Relaxed point defects in BP (P42/mnm)

Each is one defect in a periodic cell, named by the atoms that it adds and removes. Nearby atoms may have rearranged, and its site needn't be the most stable one. Unless it was free, the lattice is the bulk crystal's, which may come from another functional.

One P vacancy (B32P31, charge -3, atomic moments summing to 0.9 μB), relaxed in r2SCAN+rVV10:
63
Lattice="5.5432 5.5432 -6.387 5.5432 -5.5432 -6.387 -5.5432 5.5432 -6.387" pbc="T T T"
B 4.549 4.555 -17.575
B 7.324 3.749 -15.971
P 3.779 3.771 -15.966
B 3.756 7.326 -15.959
B 4.549 4.546 -14.361
P 6.541 4.538 -14.377
P 4.54 6.532 -14.37
B 3.971 1.846 -12.771
P 7.307 1.752 -12.776
B 9.284 1.779 -12.778
P 3.746 3.71 -12.775
B 7.312 3.745 -12.774
B 1.869 4.017 -12.777
P 1.754 7.319 -12.775
B 3.751 7.319 -12.773
P 0.999 -0.974 -11.183
B 4.559 -0.971 -11.19
P 6.549 -1.003 -11.174
P -0.997 0.997 -11.175
P 4.551 1.025 -11.206
B 6.557 0.97 -11.152
B 4.548 4.546 -11.189
P 6.541 4.539 -11.171
B -0.989 4.552 -11.176
P 1.019 4.554 -11.194
P -1.017 6.546 -11.17
B 0.966 6.546 -11.167
P 4.537 6.532 -11.176
B 0.894 0.911 -11.052
P 3.775 -1.765 -9.589
B 7.329 -1.785 -9.575
P 1.762 1.774 -9.628
B 3.762 1.787 -9.596
P 7.322 1.775 -9.58
B 7.325 3.747 -9.578
P -1.767 3.776 -9.572
B 1.785 3.761 -9.591
P 3.779 3.775 -9.583
B -1.785 7.327 -9.565
P 1.774 7.319 -9.587
B 3.75 7.328 -9.591
B 4.554 -0.992 -7.984
P 6.562 -0.989 -7.974
B 0.996 0.989 -7.996
P 4.529 1.002 -7.993
B 6.512 1.004 -7.999
P 1.006 4.542 -7.988
B -0.984 4.571 -7.969
B 4.55 4.554 -7.972
B 1.009 6.514 -8.013
P 4.546 6.536 -7.993
P -0.997 6.566 -7.952
P 3.774 -1.783 -6.386
P 1.766 1.76 -6.388
B 3.748 1.772 -6.388
B 1.776 3.74 -6.387
B -3.749 3.754 -6.387
P -1.771 3.769 -6.386
P 3.761 3.756 -6.386
B 0.995 0.99 -4.78
P 1.759 1.77 -3.148
B 0.887 0.904 -1.731
P 0.997 -0.972 -1.594

One P vacancy (B32P31, charge -1, atomic moments summing to 0.9 μB), relaxed in r2SCAN+rVV10:
63
Lattice="5.5432 5.5432 -6.387 5.5432 -5.5432 -6.387 -5.5432 5.5432 -6.387" pbc="T T T"
B 4.548 4.553 -17.572
P 4.542 6.542 -17.579
P 3.777 3.772 -15.968
B 7.324 3.755 -15.97
B 4.541 4.54 -14.362
P 6.539 4.536 -14.377
P 4.53 6.532 -14.375
B 3.983 1.826 -12.775
P 7.303 1.764 -12.775
B 9.285 1.791 -12.775
P 3.728 3.717 -12.775
B 7.318 3.757 -12.775
B 1.837 3.992 -12.775
P 1.755 7.308 -12.775
B 3.757 7.32 -12.775
P 1.004 -0.993 -11.193
B 4.562 -0.985 -11.182
P 6.557 -1.011 -11.174
B 0.935 0.94 -11.171
P 4.551 1.005 -11.183
B 6.552 0.971 -11.163
B 4.54 4.539 -11.189
P 6.538 4.535 -11.173
B -0.989 4.56 -11.179
P 1.012 4.559 -11.187
P 4.529 6.531 -11.174
P -1.023 6.55 -11.173
B 0.967 6.553 -11.165
P 1.766 1.778 -9.663
P 3.78 -1.769 -9.583
B 7.324 -1.785 -9.568
B -1.783 1.783 -9.585
B 3.757 1.784 -9.594
P 7.31 1.777 -9.585
P -1.763 3.773 -9.579
B 1.781 3.759 -9.596
P 3.777 3.773 -9.581
B 7.324 3.755 -9.58
B -1.787 7.327 -9.568
P 1.766 7.32 -9.579
B 4.555 -0.983 -7.984
P 6.556 -0.984 -7.977
B 0.983 0.98 -8.011
P 4.521 1.007 -7.989
B 6.511 1.01 -7.998
P 1.014 4.533 -7.99
B -0.981 4.559 -7.981
B 4.548 4.552 -7.976
P -0.992 6.549 -7.98
B 1.01 6.515 -8
P 4.542 6.542 -7.97
P 3.776 -1.769 -6.388
P 1.755 1.762 -6.388
B 3.746 1.781 -6.388
B -3.75 3.75 -6.388
B 1.778 3.747 -6.389
P -1.759 3.77 -6.388
P 3.769 3.766 -6.387
B 0.982 0.98 -4.765
B -1.783 1.783 -3.191
P 1.765 1.777 -3.114
P 1.004 -0.993 -1.582
B 0.936 0.939 -1.605

One P vacancy (B32P31, charge -2, atomic moments summing to 1.4 μB), relaxed in r2SCAN+rVV10:
63
Lattice="5.5432 5.5432 -6.387 5.5432 -5.5432 -6.387 -5.5432 5.5432 -6.387" pbc="T T T"
B 4.549 4.555 -17.572
B 7.323 3.747 -15.966
P 3.778 3.774 -15.97
B 3.758 7.323 -15.968
B 4.544 4.545 -14.363
P 6.543 4.541 -14.374
P 4.536 6.538 -14.371
B 3.973 1.833 -12.775
P 7.309 1.761 -12.775
B 9.291 1.782 -12.775
P 3.731 3.72 -12.775
B 7.32 3.753 -12.775
B 1.837 3.962 -12.775
P 1.752 7.319 -12.775
B 3.753 7.326 -12.775
P 1.004 -0.981 -11.176
B 4.557 -0.978 -11.181
P 6.553 -1.005 -11.172
P -0.99 1 -11.176
P 4.541 1.012 -11.187
B 6.547 0.974 -11.162
P 1.018 4.548 -11.193
B 4.544 4.545 -11.187
P 6.543 4.541 -11.177
B -0.986 4.555 -11.18
P -1.014 6.548 -11.172
B 0.972 6.546 -11.165
P 4.536 6.538 -11.178
B 0.913 0.917 -11.059
P 3.778 -1.771 -9.582
B 7.324 -1.786 -9.573
P 1.76 1.772 -9.617
B 3.756 1.786 -9.589
P 7.31 1.775 -9.585
B 7.322 3.748 -9.584
P -1.765 3.772 -9.581
B 1.781 3.757 -9.59
P 3.778 3.774 -9.579
B -1.787 7.329 -9.574
P 1.767 7.317 -9.578
B 3.758 7.324 -9.581
B 4.557 -0.988 -7.982
P 6.561 -0.995 -7.971
B 0.994 0.993 -7.991
P 4.53 1.005 -7.99
B 6.515 1.003 -7.998
P 1.01 4.538 -7.991
B -0.987 4.565 -7.982
B 4.549 4.556 -7.977
B 1.004 6.516 -8.001
P -1.002 6.555 -7.975
P 3.78 -1.78 -6.388
P 1.762 1.766 -6.388
B 3.752 1.78 -6.388
B 1.778 3.749 -6.388
B -3.757 3.762 -6.388
P -1.773 3.778 -6.387
P 3.766 3.765 -6.388
B 0.994 0.993 -4.784
P 1.76 1.772 -3.159
B 0.913 0.917 -1.717
P 1.004 -0.981 -1.6
P -0.99 1 -1.6

One P vacancy (B32P31, charge -4, atomic moments summing to 0.5 μB), relaxed in r2SCAN+rVV10:
63
Lattice="5.5432 5.5432 -6.387 5.5432 -5.5432 -6.387 -5.5432 5.5432 -6.387" pbc="T T T"
B 4.553 4.555 -17.576
P 4.551 6.532 -17.551
B 7.328 3.742 -15.97
P 3.782 3.771 -15.97
B 3.748 7.323 -15.962
B 4.555 4.554 -14.37
P 4.545 6.535 -14.377
P 7.316 1.759 -12.775
B 9.277 1.78 -12.775
B 3.985 1.86 -12.773
P 3.752 3.724 -12.775
B 7.311 3.748 -12.775
B 1.878 4.017 -12.776
P 1.761 7.323 -12.775
B 3.752 7.319 -12.774
B 1.796 9.289 -12.773
P 0.993 -0.971 -11.17
B 4.555 -0.967 -11.188
P 6.542 -0.997 -11.17
P 4.544 1.028 -11.203
B 6.549 0.971 -11.155
B -0.984 4.548 -11.178
P 1.026 4.554 -11.193
B 4.554 4.552 -11.181
P -1.009 6.543 -11.168
B 0.969 6.542 -11.163
P 4.544 6.534 -11.17
B 0.864 0.876 -10.984
P 3.775 -1.769 -9.586
B 7.33 -1.785 -9.577
P 1.755 1.769 -9.613
B 3.757 1.79 -9.591
P 7.315 1.776 -9.583
B 7.328 3.743 -9.579
P -1.768 3.773 -9.575
B 1.786 3.759 -9.587
P 3.78 3.774 -9.579
B -1.786 7.331 -9.571
P 1.771 7.319 -9.581
B 3.747 7.325 -9.587
P 1.001 -0.995 -7.998
B 4.559 -0.995 -7.984
P 6.569 -0.99 -7.973
B 1.002 1.002 -7.992
P 4.535 0.998 -7.996
B 6.512 0.999 -8.001
P 1 4.547 -7.993
B -0.988 4.577 -7.974
B 4.553 4.554 -7.973
B 1.005 6.516 -8.009
P 4.551 6.531 -7.999
P -1.001 6.571 -7.957
P 3.77 -1.79 -6.386
P 1.777 1.774 -6.388
B 3.749 1.774 -6.389
B 1.779 3.743 -6.388
P 3.75 3.748 -6.387
P -1.783 3.764 -6.388
P 1 -0.997 -4.779
B 1.001 1.002 -4.783
P 1.755 1.768 -3.164
B 0.863 0.874 -1.796
P 0.994 -0.972 -1.606

One B vacancy (B31P32, charge -3), relaxed in r2SCAN+rVV10:
63
Lattice="5.5432 5.5432 -6.387 5.5432 -5.5432 -6.387 -5.5432 5.5432 -6.387" pbc="T T T"
B 4.553 4.543 -17.561
P 6.547 4.516 -17.55
P 4.542 6.533 -17.566
P 3.779 3.777 -15.955
B 4.601 4.549 -14.363
P 1.679 1.792 -12.775
P 7.306 1.787 -12.775
B 3.677 1.871 -12.773
P 3.778 3.853 -12.775
P 1.771 7.305 -12.776
B 1.773 9.284 -12.776
B 4.551 -0.969 -11.186
P 6.551 -0.995 -11.183
B 0.997 0.942 -11.185
P 4.51 1.029 -11.202
B 6.52 0.998 -11.187
P 1.017 4.54 -11.206
B 4.6 4.549 -11.187
B -0.98 4.555 -11.158
P -0.993 6.531 -11.173
B 0.991 6.517 -11.153
B 1.803 -1.797 -9.584
P 3.781 -1.765 -9.589
B 7.306 -1.762 -9.58
B -1.777 1.779 -9.581
P 1.76 1.778 -9.593
B 3.761 1.787 -9.58
P 7.305 1.771 -9.588
P -1.763 3.779 -9.573
B 1.761 3.782 -9.584
P 3.777 3.778 -9.594
B -1.783 7.329 -9.582
P 1.759 7.314 -9.575
P 1.045 -0.993 -7.999
B 4.563 -0.988 -8.005
P 6.559 -1.002 -7.959
P -0.993 0.995 -7.982
B 1.006 0.993 -7.988
P 4.55 0.989 -7.988
B 6.534 0.975 -8.012
P 1.007 4.548 -7.979
B 4.553 4.544 -7.988
P 6.546 4.517 -8.001
B -0.993 4.574 -7.975
B 0.975 6.541 -7.975
P 4.541 6.534 -7.984
P -1.035 6.572 -7.958
B 3.761 -3.759 -6.387
B 1.806 -1.768 -6.388
P 3.794 -1.775 -6.387
B -1.781 1.788 -6.388
P 1.774 1.781 -6.388
B 3.762 1.784 -6.387
P -1.775 3.777 -6.387
B 1.78 3.767 -6.387
P 3.773 3.767 -6.388
P 1.044 -0.993 -4.777
P -0.994 0.995 -4.794
B 1.004 0.994 -4.787
B 1.803 -1.798 -3.193
B -1.779 1.779 -3.195
P 1.76 1.777 -3.183
B 0.995 0.943 -1.59

One B vacancy (B31P32, charge -2, atomic moments summing to 0.6 μB), relaxed in r2SCAN+rVV10:
63
Lattice="5.5432 5.5432 -6.387 5.5432 -5.5432 -6.387 -5.5432 5.5432 -6.387" pbc="T T T"
B 4.545 4.543 -17.557
P 6.543 4.508 -17.552
P 4.542 6.532 -17.564
P 3.78 3.777 -15.944
B 4.605 4.555 -14.36
P 1.697 1.763 -12.768
P 7.308 1.777 -12.776
B 3.691 1.859 -12.772
P 3.792 3.841 -12.77
P 1.777 7.316 -12.778
B 1.778 9.29 -12.774
P 0.988 4.561 -11.255
B 4.551 -0.969 -11.182
P 6.546 -0.991 -11.162
B 0.995 0.93 -11.184
P 4.516 1.027 -11.197
B 6.523 0.996 -11.182
B -0.994 4.563 -11.176
B 4.61 4.554 -11.186
P -1.002 6.543 -11.179
B 0.987 6.531 -11.175
B 1.801 -1.802 -9.586
P 3.78 -1.768 -9.589
B -1.777 1.778 -9.58
P 1.765 1.769 -9.603
B 3.762 1.788 -9.582
P 7.308 1.769 -9.586
P -1.759 3.774 -9.576
B 1.777 3.763 -9.641
P 3.782 3.777 -9.603
B -1.78 7.33 -9.579
P 1.767 7.306 -9.58
B 7.319 -1.777 -9.525
P 1.043 -0.994 -7.997
B 4.543 -0.976 -7.992
P -0.99 0.997 -7.982
B 1.008 0.996 -7.991
P 4.538 1.003 -7.984
B 6.524 0.995 -7.996
B 4.548 4.543 -7.991
P 6.547 4.512 -7.996
B -0.991 4.574 -7.982
P 1.002 4.551 -8.003
B 0.98 6.537 -7.983
P 4.544 6.533 -7.984
P -1.028 6.57 -7.963
P 6.52 -0.969 -7.92
B 3.763 -3.761 -6.387
B 1.796 -1.777 -6.388
P 3.776 -1.778 -6.389
B -1.776 1.791 -6.388
P 1.771 1.778 -6.387
B 3.759 1.79 -6.387
P -1.766 3.779 -6.388
B 1.782 3.764 -6.39
P 3.773 3.771 -6.387
P 1.047 -0.991 -4.778
P -0.989 0.998 -4.793
B 1.008 0.998 -4.783
B 1.806 -1.795 -3.191
B -1.775 1.779 -3.195
P 1.765 1.772 -3.171
B 0.996 0.938 -1.585

One interstitial P atom (B32P33, charge +1), loosely relaxed in r2SCAN+rVV10:
65
Lattice="5.5432 5.5432 -6.387 5.5432 -5.5432 -6.387 -5.5432 5.5432 -6.387" pbc="T T T"
B 4.551 4.467 -17.562
P 4.349 6.41 -17.462
P 3.774 3.739 -15.957
B 3.698 7.31 -15.91
B 4.578 4.55 -14.389
P 4.514 6.534 -14.331
P 2.016 1.862 -13.227
B 1.919 3.848 -12.888
B 3.886 1.777 -12.79
P 7.249 1.774 -12.782
B 9.272 1.765 -12.755
P 3.878 3.768 -12.764
B 7.282 3.756 -12.782
P 1.735 7.346 -12.778
B 3.726 7.321 -12.757
P 0.481 2.349 -12.007
P 1.008 -0.995 -11.174
B 4.564 -1.008 -11.179
P 6.556 -0.988 -11.197
P 4.512 0.97 -11.152
B 6.5 0.997 -11.166
P 1.007 4.535 -11.173
B -1.001 4.576 -11.178
P -1.011 6.547 -11.181
P 4.517 6.537 -11.174
B 0.98 6.569 -11.189
B 4.574 4.553 -11.149
B 0.857 0.93 -10.857
B 1.795 -1.773 -9.586
P 3.793 -1.786 -9.581
B 7.326 -1.776 -9.616
B 3.725 1.763 -9.567
P 7.258 1.798 -9.573
P -1.754 3.761 -9.583
B 1.788 3.764 -9.553
P 3.778 3.755 -9.575
B -1.799 7.306 -9.594
P 1.77 7.317 -9.594
B 3.751 7.318 -9.582
P 1.735 1.784 -9.433
P 1.008 -0.99 -7.995
B 4.551 -1.012 -7.972
P 6.556 -0.953 -8.032
P 4.502 0.978 -7.976
B 6.486 1.024 -7.99
B -0.973 4.534 -7.982
B 4.562 4.538 -7.985
P 1.019 4.553 -7.977
P -0.966 6.518 -8.028
B 0.995 6.527 -8.013
P 4.52 6.524 -7.993
B 0.966 0.99 -7.9
P 3.727 -1.778 -6.382
P 1.748 1.778 -6.366
B 3.738 1.762 -6.386
P 3.782 3.741 -6.399
B -3.747 3.807 -6.399
P -1.757 3.765 -6.388
B 1.792 3.764 -6.392
P 1.008 -0.987 -4.793
B 0.962 0.989 -4.836
P 1.747 1.773 -3.3
B 1.794 -1.771 -3.211
B 0.973 0.973 -1.764
P 1.018 -0.997 -1.625

One interstitial P atom (B32P33, charge +3), relaxed in r2SCAN+rVV10:
65
Lattice="5.5432 5.5432 -6.387 5.5432 -5.5432 -6.387 -5.5432 5.5432 -6.387" pbc="T T T"
P 6.536 4.539 -17.562
B 4.548 4.566 -17.564
P 3.787 3.784 -15.972
B 7.32 3.76 -15.974
B 4.553 4.554 -14.374
P 4.527 6.532 -14.376
P 1.727 1.787 -12.776
B 3.708 1.847 -12.776
P 7.391 1.852 -12.778
B 1.764 3.77 -12.774
P 3.761 3.814 -12.775
P 1.739 7.292 -12.776
B 3.734 7.269 -12.776
B 1.715 9.27 -12.776
B 4.528 -1.004 -11.193
P -0.995 1.005 -11.177
B 0.994 0.978 -11.179
B 6.552 1.006 -11.198
P 1 4.544 -11.186
B -0.985 4.563 -11.174
B 4.552 4.554 -11.175
P -1.001 6.54 -11.187
B 0.985 6.522 -11.174
P 4.527 6.533 -11.175
P 6.624 -1.068 -11.128
P 4.473 1.075 -11.134
P 3.771 -1.78 -9.56
B -1.777 1.78 -9.585
P 1.757 1.754 -9.585
P 7.316 1.775 -9.563
B 1.803 3.726 -9.647
P -1.773 3.764 -9.603
P 3.785 3.784 -9.577
B 7.32 3.761 -9.578
P 1.773 7.318 -9.602
B -1.802 7.353 -9.645
B 7.347 -1.818 -9.513
B 3.739 1.81 -9.514
P 1.017 -0.993 -7.991
B 4.558 -0.98 -7.99
P 6.544 -0.999 -7.976
B 0.989 0.986 -7.986
P 4.542 0.997 -7.973
B 6.529 0.978 -7.991
B -1.013 4.541 -7.969
P 1.075 4.479 -8.033
P 6.535 4.538 -7.989
B 4.548 4.567 -7.986
B 1.008 6.547 -7.97
P -1.066 6.613 -8.029
B 3.82 -3.727 -6.388
B 1.807 -1.73 -6.389
P 3.8 -1.749 -6.388
P 1.779 1.731 -6.388
B 3.777 1.774 -6.387
P -1.859 3.685 -6.389
B 1.838 3.698 -6.389
P 3.818 3.757 -6.388
P -0.015 5.512 -6.376
P 1.015 -0.993 -4.788
B 0.989 0.986 -4.79
B -1.777 1.779 -3.193
P 1.759 1.753 -3.191
P -0.994 1.005 -1.599
B 0.994 0.976 -1.599

One interstitial P atom (B32P33, charge -1), loosely relaxed in r2SCAN+rVV10:
65
Lattice="5.5432 5.5432 -6.387 5.5432 -5.5432 -6.387 -5.5432 5.5432 -6.387" pbc="T T T"
B 4.532 4.551 -17.567
P 4.51 6.552 -17.567
B 7.331 3.719 -15.976
P 3.756 3.764 -15.984
P 6.55 4.527 -14.39
B 4.557 4.582 -14.44
P 4.544 6.516 -14.427
P 1.777 1.822 -12.772
P 7.31 1.756 -12.793
B 3.779 1.977 -12.83
B 7.3 3.745 -12.779
B 1.734 3.814 -12.8
P 3.724 3.916 -12.845
B 3.707 7.169 -12.844
P 1.73 7.253 -12.788
B 1.793 9.238 -12.774
P 3.48 -0.043 -11.652
P 1.021 -0.989 -11.183
P 6.496 -1.021 -11.188
B 0.982 0.994 -11.186
B 6.536 0.987 -11.177
P 0.967 4.549 -11.189
P 6.516 4.532 -11.186
B -1.019 4.566 -11.191
B 4.511 4.578 -11.187
P -1.03 6.546 -11.187
B 0.955 6.518 -11.179
P 4.505 6.529 -11.189
P 4.673 1.532 -11.146
P 3.778 -1.919 -9.554
B 7.311 -1.789 -9.587
B -1.796 1.796 -9.586
P 1.776 1.801 -9.591
P 7.314 1.765 -9.571
P -1.781 3.779 -9.604
B 1.745 3.793 -9.58
B 7.312 3.755 -9.592
B -1.794 7.323 -9.599
P 1.737 7.274 -9.575
B 3.773 1.958 -9.516
P 3.733 3.894 -9.531
B 3.725 7.221 -9.534
B 4.517 -0.996 -8.017
P 6.502 -1.003 -8.009
B 1 0.989 -7.997
P 4.509 1.016 -8.005
B 6.491 0.978 -7.999
B -1.007 4.527 -7.982
P 0.978 4.542 -7.987
B 0.958 6.518 -7.986
P -1.034 6.551 -7.975
B 4.571 4.586 -7.943
P -1.74 3.559 -6.451
B 3.753 -3.747 -6.395
P 3.753 -1.761 -6.397
P 1.747 1.776 -6.391
B 3.743 1.784 -6.393
B 1.781 3.771 -6.402
P 3.771 3.774 -6.39
B 0.963 0.985 -4.801
B -0.923 4.088 -4.805
P 1.756 1.764 -3.206
P 1.029 -1.013 -1.585
P -0.988 0.988 -1.56
B 1.018 0.991 -1.587

One interstitial P atom (B32P33, charge -3), loosely relaxed in r2SCAN+rVV10:
65
Lattice="5.5432 5.5432 -6.387 5.5432 -5.5432 -6.387 -5.5432 5.5432 -6.387" pbc="T T T"
P 6.392 4.48 -17.586
B 4.439 4.672 -17.55
P 3.734 3.839 -15.972
B 7.313 3.757 -16.017
P 6.552 4.519 -14.396
B 4.566 4.571 -14.402
P 1.874 1.749 -12.778
B 3.874 1.814 -12.777
P 7.401 1.794 -12.805
B 1.777 3.746 -12.782
P 3.798 3.813 -12.78
B 7.317 3.755 -12.79
B 3.648 7.027 -12.779
P 1.626 7.082 -12.803
B 1.359 9.015 -12.775
P 6.617 -0.944 -11.154
B 1.036 0.942 -11.219
B 6.692 1.048 -11.181
P -0.963 1.094 -11.19
P 0.965 4.479 -11.175
P 6.557 4.494 -11.174
B -1.039 4.586 -11.172
P 4.578 6.474 -11.189
P -0.984 6.581 -11.184
P 4.719 1.273 -11.064
B 4.574 4.521 -11.15
B 0.973 6.437 -11.148
B 4.732 -0.65 -11.018
P 3.781 -1.682 -9.657
P 1.864 7.325 -9.651
B -1.725 7.432 -9.65
B 7.308 -1.819 -9.565
P 1.811 1.734 -9.596
P 7.405 1.773 -9.565
B -1.703 1.858 -9.56
B 1.755 3.73 -9.606
B 7.326 3.744 -9.564
P 3.734 3.846 -9.561
B 3.817 1.91 -9.51
P -1.768 3.844 -9.546
B 6.52 0.891 -8.063
B -0.888 4.791 -8.106
P -0.851 6.744 -8.104
P 6.497 -1.066 -8.011
B 4.506 -0.953 -8.002
P -0.975 1 -7.993
B 1.034 0.966 -7.981
P 4.562 1.036 -7.989
P 6.485 4.48 -7.976
P 1.033 4.575 -8.014
B 4.503 4.657 -7.993
B 1.126 6.572 -8.034
B 3.829 -3.671 -6.409
P 3.752 -1.704 -6.396
P 1.812 1.768 -6.396
B 3.824 1.849 -6.396
B 1.757 3.771 -6.398
P 3.745 3.852 -6.395
P -1.623 4.949 -6.378
P -2.397 3.182 -5.886
B 1.042 0.943 -4.81
B -1.693 1.853 -3.253
P 1.816 1.729 -3.204
B 1.066 0.944 -1.579
P -0.933 1.086 -1.613

One interstitial P atom (B32P33, charge +2, atomic moments summing to 0.5 μB), relaxed in r2SCAN+rVV10:
65
Lattice="5.5432 5.5432 -6.387 5.5432 -5.5432 -6.387 -5.5432 5.5432 -6.387" pbc="T T T"
P 6.536 4.537 -17.564
B 4.544 4.565 -17.565
P 3.783 3.782 -15.969
B 7.313 3.755 -15.97
B 4.553 4.56 -14.372
P 4.536 6.539 -14.374
P 1.734 1.794 -12.775
P 7.384 1.849 -12.777
B 3.715 1.878 -12.775
B 1.75 3.779 -12.775
P 3.743 3.834 -12.775
P 1.744 7.288 -12.776
B 3.734 7.269 -12.775
B 1.725 9.269 -12.775
B 4.544 -1.017 -11.189
P -0.994 1.006 -11.176
B 0.999 0.978 -11.179
B 6.542 1.011 -11.193
P 0.993 4.545 -11.184
B -0.988 4.564 -11.172
B 4.553 4.559 -11.178
P -0.994 6.54 -11.183
B 0.987 6.52 -11.172
P 4.536 6.539 -11.175
P 6.6 -1.097 -11.137
P 4.49 1.101 -11.139
P 3.76 -1.771 -9.562
B -1.773 1.787 -9.583
P 1.759 1.76 -9.582
P 7.323 1.77 -9.565
B 1.806 3.734 -9.647
P -1.783 3.771 -9.599
P 3.782 3.783 -9.581
B 7.313 3.754 -9.582
P 1.779 7.314 -9.599
B -1.806 7.35 -9.647
B 7.35 -1.81 -9.514
B 3.734 1.808 -9.515
P 1.007 -0.998 -7.986
B 4.556 -0.979 -7.99
P 6.537 -0.998 -7.979
B 0.99 0.982 -7.985
P 4.549 0.997 -7.979
B 6.53 0.977 -7.992
P 1.056 4.45 -8.024
B -0.999 4.529 -7.973
P 6.536 4.536 -7.987
B 4.544 4.564 -7.984
P -1.051 6.64 -8.024
B 0.999 6.552 -7.974
B 3.815 -3.729 -6.388
B 1.809 -1.734 -6.389
P 3.799 -1.749 -6.387
P 1.799 1.709 -6.389
B 3.793 1.763 -6.388
P -1.846 3.684 -6.389
B 1.829 3.666 -6.388
P 3.81 3.747 -6.387
P -0.019 5.526 -6.381
P 1.007 -0.998 -4.792
B 0.99 0.982 -4.792
B -1.773 1.788 -3.193
P 1.76 1.758 -3.194
P -0.994 1.005 -1.6
B 0.998 0.976 -1.598

One interstitial P atom (B32P33, charge -2, atomic moments summing to 0.3 μB), loosely relaxed in r2SCAN+rVV10:
65
Lattice="5.5432 5.5432 -6.387 5.5432 -5.5432 -6.387 -5.5432 5.5432 -6.387" pbc="T T T"
P 6.387 4.475 -17.581
B 4.438 4.672 -17.545
P 3.73 3.845 -15.97
B 7.309 3.754 -16.017
P 6.552 4.523 -14.391
B 4.564 4.581 -14.396
P 1.877 1.747 -12.78
B 3.872 1.846 -12.777
P 7.414 1.796 -12.804
B 1.771 3.741 -12.78
P 3.79 3.826 -12.779
B 7.322 3.758 -12.789
B 3.649 7.032 -12.78
P 1.619 7.081 -12.806
B 1.344 9.007 -12.773
P 6.616 -0.948 -11.161
B 1.041 0.937 -11.217
B 6.695 1.043 -11.186
P -0.958 1.092 -11.186
P 0.964 4.479 -11.175
B 4.575 4.529 -11.15
P 6.557 4.498 -11.175
B -1.039 4.591 -11.173
B 0.973 6.434 -11.15
P 4.583 6.478 -11.188
P -0.985 6.584 -11.18
B 4.728 -0.659 -11.051
P 4.718 1.264 -11.079
P 3.778 -1.679 -9.665
B 7.305 -1.819 -9.57
P 1.813 1.732 -9.599
P 7.407 1.773 -9.571
B -1.702 1.864 -9.562
B 1.761 3.728 -9.604
B 7.325 3.743 -9.562
P 3.738 3.844 -9.561
P 1.869 7.323 -9.649
B -1.725 7.437 -9.636
B 3.818 1.906 -9.525
P -1.769 3.85 -9.54
B 6.522 0.888 -8.068
B -0.877 4.784 -8.096
P -0.843 6.744 -8.089
P 6.497 -1.067 -8.008
B 4.507 -0.948 -8
P -0.971 1.01 -7.997
B 1.035 0.97 -7.981
P 4.563 1.039 -7.992
P 6.481 4.475 -7.978
P 1.043 4.574 -8.015
B 4.5 4.659 -7.996
B 1.136 6.57 -8.029
B 3.837 -3.67 -6.404
P 3.756 -1.705 -6.397
P 1.814 1.77 -6.394
B 3.824 1.854 -6.394
B 1.762 3.767 -6.399
P 3.743 3.853 -6.393
P -1.663 4.913 -6.395
P -2.42 3.165 -5.858
B 1.043 0.945 -4.81
B -1.689 1.856 -3.251
P 1.817 1.731 -3.202
B 1.069 0.939 -1.582
P -0.931 1.087 -1.61

One interstitial B atom (B33P32, charge +1), loosely relaxed in r2SCAN+rVV10:
65
Lattice="5.5432 5.5432 -6.387 5.5432 -5.5432 -6.387 -5.5432 5.5432 -6.387" pbc="T T T"
P 6.506 4.53 -17.561
B 4.525 4.57 -17.554
P 3.77 3.774 -15.959
B 7.317 3.756 -15.981
B 4.564 4.537 -14.362
B 3.646 1.694 -12.775
P 1.696 1.79 -12.777
P 7.346 1.778 -12.775
B 1.765 3.759 -12.776
P 3.776 3.755 -12.775
P 1.742 7.279 -12.778
B 3.758 7.305 -12.775
B 1.652 9.242 -12.776
B 4.625 -0.953 -11.218
P 6.586 -1.009 -11.177
P -1.009 1.013 -11.167
B 0.975 0.978 -11.178
P 4.642 1.041 -11.154
B 6.606 0.981 -11.169
P 1.004 4.537 -11.174
B 4.564 4.538 -11.19
B -0.989 4.566 -11.166
B 0.998 6.516 -11.171
P -0.996 6.552 -11.174
B 7.327 -1.798 -9.573
P 3.769 -1.745 -9.612
B -1.762 1.803 -9.558
P 1.762 1.76 -9.588
B 3.747 1.788 -9.58
P 7.34 1.773 -9.565
B 1.784 3.746 -9.591
P -1.772 3.799 -9.552
P 3.77 3.775 -9.593
B 7.319 3.757 -9.57
B -1.796 7.33 -9.584
P 1.796 7.315 -9.6
P 1.017 -1.009 -7.984
B 4.553 -0.98 -7.998
P 6.546 -1.009 -7.991
P -0.989 1.002 -7.975
B 1.006 0.974 -7.981
P 4.546 1.005 -7.991
B 6.54 0.97 -7.995
P 1.042 4.534 -7.988
P 6.505 4.529 -7.991
B 4.524 4.568 -7.996
B 1.063 6.524 -7.994
P -0.902 6.585 -8.009
B -0.919 4.59 -7.946
B 3.784 -3.746 -6.389
B 1.796 -1.785 -6.389
P 3.786 -1.762 -6.387
P 1.784 1.76 -6.389
B 3.778 1.792 -6.39
B 1.795 3.744 -6.389
P -1.971 3.791 -6.388
P 3.776 3.78 -6.386
B -1.299 5.531 -6.388
P 1.017 -1.009 -4.794
P -0.988 1.003 -4.802
B 1.006 0.975 -4.798
B -1.762 1.803 -3.218
P 1.762 1.758 -3.189
P -1.01 1.011 -1.61
B 0.974 0.977 -1.6
